Relaxed surfaces of PtSb (P63/mmc)

Miller indices refer to the conventional cell with roughly a = 4.2 Å, c = 5.6 Å. A slab's termination, or an adsorbate's site, needn't be the most stable one. Unless it was free, the lattice is the bulk crystal's, which may come from another functional.

A (10-10) slab (8 Pt and 8 Sb atoms), relaxed in r2SCAN:
16
Lattice="4.1787 0 0 0 5.5282 0 0 0 27.5493" pbc="T T F"
Sb 0 4.146 7.298
Pt 2.089 2.772 8.491
Pt 2.089 5.52 8.491
Sb 0 1.382 9.496
Sb 2.089 4.146 10.831
Pt 0 0.005 11.979
Pt 0 2.759 11.979
Sb 2.089 1.382 13.159
Sb 0 4.146 14.39
Pt 2.089 2.769 15.571
Pt 2.089 5.523 15.571
Sb 0 1.382 16.718
Sb 2.089 4.146 18.053
Pt 0 0.008 19.058
Pt 0 2.756 19.058
Sb 2.089 1.382 20.251

A (11-20) slab (14 Pt and 14 Sb atoms), relaxed in r2SCAN:
28
Lattice="5.5282 0 0 0 7.2378 0 0 0 26.8162" pbc="T T F"
Sb 1.382 1.327 7.11
Sb 4.146 5.911 7.11
Pt 0 3.619 7.494
Pt 2.764 3.619 7.494
Pt 0 0 9.167
Pt 2.764 0 9.167
Sb 4.146 2.336 9.298
Sb 1.382 4.902 9.298
Sb 1.382 1.193 11.313
Pt 0 3.619 11.349
Pt 2.764 3.619 11.349
Sb 4.146 6.045 11.313
Pt 0 0 13.408
Pt 2.764 0 13.408
Sb 4.146 2.393 13.408
Sb 1.382 4.845 13.408
Sb 1.382 1.193 15.504
Pt 0 3.619 15.467
Pt 2.764 3.619 15.467
Sb 4.146 6.045 15.504
Sb 4.146 2.336 17.518
Sb 1.382 4.902 17.518
Pt 0 0 17.649
Pt 2.764 0 17.649
Pt 0 3.619 19.323
Pt 2.764 3.619 19.323
Sb 1.382 1.327 19.707
Sb 4.146 5.911 19.707

A (21-30) slab (16 Pt and 16 Sb atoms), relaxed in r2SCAN:
32
Lattice="5.5282 0 0 0 11.0559 0 0 0 24.7666" pbc="T T F"
Sb 4.146 10.207 7.293
Sb 1.382 5.649 8.002
Pt 0 7.967 7.956
Pt 2.764 7.967 7.956
Sb 4.146 3.095 8.503
Pt 2.774 0.788 9.075
Pt 5.518 0.788 9.075
Sb 1.382 9.581 9.473
Sb 4.146 7.028 9.971
Pt 0.006 4.726 10.3
Pt 2.759 4.726 10.3
Sb 1.382 2.402 10.734
Sb 4.146 11.036 11.291
Pt 0 8.669 11.73
Pt 2.765 8.669 11.73
Sb 1.382 6.311 12.172
Sb 4.146 3.955 12.595
Pt 0 1.597 13.036
Pt 2.764 1.597 13.036
Sb 1.382 10.286 13.475
Sb 4.146 7.864 14.033
Pt 2.77 5.541 14.466
Pt 5.523 5.541 14.466
Sb 1.382 3.238 14.796
Sb 4.146 0.685 15.294
Pt 0.01 9.478 15.691
Pt 2.754 9.478 15.691
Sb 1.382 7.171 16.263
Pt 0 2.299 16.81
Pt 2.764 2.299 16.81
Sb 4.146 4.618 16.765
Sb 1.382 0.059 17.474

A (10-11) slab (20 Pt and 20 Sb atoms), relaxed in r2SCAN:
40
Lattice="6.9299 0 0 -2.5198 7.9686 0 0 0 29.4191" pbc="T T F"
Sb 1.311 7.102 7.712
Sb 3.036 3.145 8.362
Pt 3.558 7.725 8.693
Pt 0.799 4.696 8.767
Pt 1.957 0.648 8.924
Sb -0.225 2.254 8.867
Sb -1.457 6.025 8.931
Pt 4.336 1.497 10.123
Pt 3.137 5.259 10.147
Sb 2.085 0.665 11.537
Sb 0.822 4.642 11.474
Pt -0.301 2.128 11.624
Pt -1.566 6.058 11.669
Sb 3.001 7.534 11.788
Sb 4.213 3.518 11.883
Pt 0.632 6.766 13.212
Pt 1.883 2.789 13.254
Sb -0.496 2.045 14.428
Sb -1.762 6.013 14.442
Pt 2.847 7.49 14.641
Pt 4.084 3.467 14.778
Sb 3.017 0.943 14.992
Sb 1.763 4.944 14.977
Pt 0.638 0.2 16.165
Pt -0.631 4.191 16.207
Sb 2.718 7.439 17.536
Sb 3.93 3.423 17.631
Pt 1.567 4.899 17.75
Pt 2.822 0.861 17.795
Sb 0.436 2.323 17.883
Sb -0.821 6.315 17.945
Pt 5.115 1.491 19.296
Pt 3.794 5.698 19.272
Pt 0.564 2.341 20.495
Sb 1.458 4.932 20.489
Sb 2.746 0.734 20.552
Pt 3.373 3.232 20.727
Pt -0.798 6.261 20.652
Sb 3.895 7.812 21.057
Sb 5.62 3.855 21.707
